Ag3Cl2At (Imm2)

This crystal was modelled from Li3Cl2At (Imm2; itself a constructed crystal) by replacing Li by Ag.

Method
Our DFT code relaxed the cell in r2SCAN, with our DFT code's soft PAW datasets, plane waves to 620 eV, Gaussian smearing of 0.02 eV. That geometry also served for the hybrid HSE06 (our DFT code). A copy was also relaxed with PBEsol (our DFT code).

Computing times, on virtual CPUs of a shared AMD EPYC server
Method | k-points | One run
r2SCAN (our DFT code) | 6×6×6 | 2.1 min on 1 CPU
PBEsol (our DFT code) | 6×6×6 | 96 s on 1 CPU
r2SCAN+SOC (our DFT code) | 6×6×6 | 2.6 min on 2 CPUs
DD-r2SCANH (VASP) | 3×3×3 | not given
HSE06 (our DFT code) | 4×4×4 | 2.6 min on 2 CPUs
One run is the wall time to compute the 6-atom cell from scratch, at fixed geometry with those k-points, plus any analysis of its bands, orbitals and charges, which differs between methods. One run of DD-r2SCANH (VASP) leaves out the run for its permittivity. Semilocal runs correct the energies, forces and stresses of HSE06 (our DFT code) for a coarse k-mesh, and a single run's time leaves them out.

Spin-orbit coupling splits the 6p bands of At by 2 eV or more, so the gaps, masses and densities of states of a method without it are rough. The HSE06 k-mesh is coarse, which can put its gap about 0.05 eV off.

Structure
The crystal is orthorhombic (Imm2). Its primitive cell in fractional coordinates:
a, b, c = 4.607, 5.685, 7.755 Å; α, β, γ = 68.5°, 107.28°, 90°
Ag 0 0.0157 0
Ag 0.6736 0.4529 0.3472
Ag 0.3264 0.8 0.6528
Cl 0.8247 0.0138 0.6493
Cl 0.1753 0.6631 0.3507
At 0.5 0.3334 0

Stability
At 0 K, r2SCAN finds a vibration that is very soft or unstable.

Properties
Band gap (eV): r2SCAN gives 1.29, HSE06 gives 1.99, PBEsol gives 0.58
Formation energy (eV/atom): r2SCAN gives −0.514, PBEsol gives −0.329
Volume per atom (Å³): r2SCAN gives 29.85, PBEsol gives 28.68
Harmonic-mean electron mass (m_e): r2SCAN gives 0.222, HSE06 gives 0.244, PBEsol gives 0.149
Highest TO phonon at Γ (cm⁻¹): r2SCAN gives 191, PBEsol gives 194

In r2SCAN the gap is direct; the valence edge is mainly At p and Ag d; the conduction edge is mainly Ag s. The hybrid DD-r2SCANH in the program VASP disagrees on the band gap, giving 2.76 eV. Local-orbital optB88-vdW in the program CP2K has no result, as its relaxation didn't settle in 14 steps. OFR2 in the program VASP has no result, as its relaxation didn't settle in 14 steps.